Relaxed surfaces of Fe3Ge (Pm-3m)

Miller indices refer to the conventional cell with roughly a = 3.7 Å. A slab's termination, or an adsorbate's site, needn't be the most stable one. Unless it was free, the lattice is the bulk crystal's, which may come from another functional.

A (111) slab (15 Fe and 5 Ge atoms, net moment 39.4 μB), relaxed in r2SCAN:
20
Lattice="5.1802 0 0 2.5901 4.4862 0 0 0 22.5992" pbc="T T F"
Ge 5.18 2.991 6.836
Fe 1.266 0.731 7.135
Fe 3.915 0.731 7.135
Fe 2.59 3.025 7.135
Ge 2.59 1.495 9.194
Fe 5.18 1.508 9.183
Fe 3.896 3.732 9.183
Fe 6.465 3.732 9.183
Ge 0 0 11.3
Fe 2.59 0 11.3
Fe 1.295 2.243 11.3
Fe 3.885 2.243 11.3
Fe 1.306 0.754 13.417
Fe 3.875 0.754 13.417
Fe 2.59 2.979 13.417
Ge 5.18 2.991 13.405
Fe 5.18 1.461 15.465
Fe 3.856 3.755 15.465
Fe 6.505 3.755 15.465
Ge 2.59 1.495 15.763

A (221) slab (54 Fe and 18 Ge atoms, net moment 142.8 μB), relaxed in r2SCAN:
72
Lattice="5.1802 0 0 0 15.5406 0 0 0 25.1289" pbc="T T F"
Ge 2.59 14.535 7.066
Fe 0 14.704 7.209
Fe 1.272 4.629 7.846
Fe 3.908 4.629 7.846
Fe 1.316 12.505 7.837
Fe 3.864 12.505 7.837
Ge 2.59 2.49 8.077
Ge 0 10.313 8.059
Fe 0 2.497 8.31
Fe 2.59 10.448 8.349
Fe 1.326 0.417 8.876
Fe 3.854 0.417 8.876
Fe 1.242 8.24 8.921
Fe 3.938 8.24 8.921
Ge 2.59 6.142 9.317
Fe 0 6.065 9.475
Ge 0 13.84 9.59
Fe 2.59 13.837 9.6
Fe 1.31 3.854 10.122
Fe 3.87 3.854 10.122
Fe 1.28 11.658 10.157
Fe 3.9 11.658 10.157
Ge 0 1.691 10.739
Fe 2.59 1.702 10.715
Fe 0 9.517 10.713
Ge 2.59 9.506 10.717
Fe 1.299 7.334 11.293
Fe 3.882 7.334 11.293
Fe 1.296 15.112 11.401
Fe 3.884 15.112 11.401
Ge 0 5.172 11.919
Fe 2.59 5.194 11.894
Fe 0 12.965 12
Ge 2.59 12.952 12.001
Fe 1.295 3.022 12.564
Fe 3.885 3.022 12.564
Fe 1.295 10.792 12.564
Fe 3.885 10.792 12.564
Ge 0 8.633 13.128
Fe 2.59 8.619 13.129
Fe 0 0.849 13.235
Ge 2.59 0.872 13.21
Fe 1.294 6.472 13.728
Fe 3.887 6.472 13.728
Fe 1.292 14.25 13.836
Fe 3.889 14.25 13.836
Fe 0 4.342 14.413
Ge 2.59 4.353 14.39
Ge 0 12.078 14.412
Fe 2.59 12.067 14.416
Fe 1.28 2.19 15.006
Fe 3.9 2.19 15.006
Fe 1.31 9.926 14.972
Fe 3.87 9.926 14.972
Fe 0 7.748 15.529
Ge 2.59 7.744 15.538
Fe 2.59 15.519 15.654
Ge 0 15.443 15.812
Fe 1.348 13.344 16.208
Fe 3.832 13.344 16.208
Fe 1.264 5.627 16.253
Fe 3.916 5.627 16.253
Fe 2.59 3.547 16.819
Fe 0 11.136 16.78
Ge 0 3.553 17.052
Ge 2.59 11.272 17.07
Fe 1.318 1.414 17.283
Fe 3.862 1.414 17.283
Fe 1.274 9.08 17.292
Fe 3.907 9.08 17.292
Fe 2.59 6.88 17.92
Ge 0 7.049 18.063

A (110) slab (24 Fe and 8 Ge atoms, net moment 64.2 μB), relaxed in r2SCAN:
32
Lattice="5.1802 0 0 0 7.3259 0 0 0 24.5004" pbc="T T F"
Fe 1.304 5.494 7.296
Fe 3.876 5.494 7.296
Ge 0 0.103 8.222
Ge 0 3.56 8.222
Fe 2.59 0.023 8.431
Fe 2.59 3.64 8.431
Fe 1.261 1.831 9.612
Fe 3.92 1.831 9.612
Fe 1.282 5.494 9.701
Fe 3.898 5.494 9.701
Fe 0 0.023 10.932
Fe 0 3.64 10.932
Ge 2.59 0.031 10.962
Ge 2.59 3.632 10.962
Fe 1.296 5.494 12.246
Fe 3.884 5.494 12.246
Fe 1.294 1.831 12.254
Fe 3.886 1.831 12.254
Ge 0 3.694 13.539
Ge 0 7.295 13.539
Fe 2.59 3.686 13.568
Fe 2.59 7.303 13.568
Fe 1.308 1.831 14.8
Fe 3.872 1.831 14.8
Fe 1.329 5.494 14.889
Fe 3.851 5.494 14.889
Fe 0 3.686 16.069
Fe 0 7.303 16.069
Ge 2.59 3.766 16.278
Ge 2.59 7.222 16.278
Fe 1.286 1.831 17.205
Fe 3.894 1.831 17.205

A (211) slab (42 Fe and 14 Ge atoms, net moment 110.7 μB), relaxed in r2SCAN:
56
Lattice="5.1802 0 0 0 12.6888 0 0 0 24.6078" pbc="T T F"
Ge 2.59 10.892 7.031
Fe 0 10.725 7.31
Fe 1.272 0.126 7.959
Fe 3.908 0.126 7.959
Fe 1.31 6.407 8.021
Fe 3.87 6.407 8.021
Ge 0 2.28 8.327
Ge 0 8.503 8.424
Fe 2.59 8.662 8.443
Fe 2.59 2.216 8.597
Fe 1.297 4.248 9.303
Fe 3.883 4.248 9.303
Fe 1.301 10.614 9.359
Fe 3.879 10.614 9.359
Fe 0 0.047 10.098
Ge 2.59 0.026 10.094
Ge 2.59 6.325 10.129
Fe 0 6.365 10.094
Fe 1.301 8.477 10.74
Fe 3.879 8.477 10.74
Fe 1.287 2.145 10.765
Fe 3.893 2.145 10.765
Ge 0 4.237 11.569
Fe 2.59 4.223 11.617
Ge 0 10.582 11.573
Fe 2.59 10.576 11.602
Fe 1.295 0 12.304
Fe 3.885 0 12.304
Fe 1.295 6.344 12.304
Fe 3.885 6.344 12.304
Fe 0 2.113 13.006
Ge 2.59 2.107 13.035
Fe 0 8.466 12.991
Ge 2.59 8.452 13.039
Fe 1.303 10.544 13.842
Fe 3.878 10.544 13.842
Fe 1.289 4.212 13.867
Fe 3.891 4.212 13.867
Fe 2.59 6.323 14.514
Ge 0 6.364 14.479
Fe 2.59 12.642 14.51
Ge 0 12.663 14.514
Fe 1.289 2.075 15.248
Fe 3.891 2.075 15.248
Fe 1.293 8.441 15.305
Fe 3.887 8.441 15.305
Fe 0 10.473 16.011
Fe 0 4.027 16.165
Ge 2.59 4.186 16.183
Ge 2.59 10.409 16.281
Fe 1.28 6.282 16.587
Fe 3.901 6.282 16.587
Fe 1.318 12.563 16.649
Fe 3.862 12.563 16.649
Fe 2.59 1.964 17.298
Ge 0 1.797 17.577
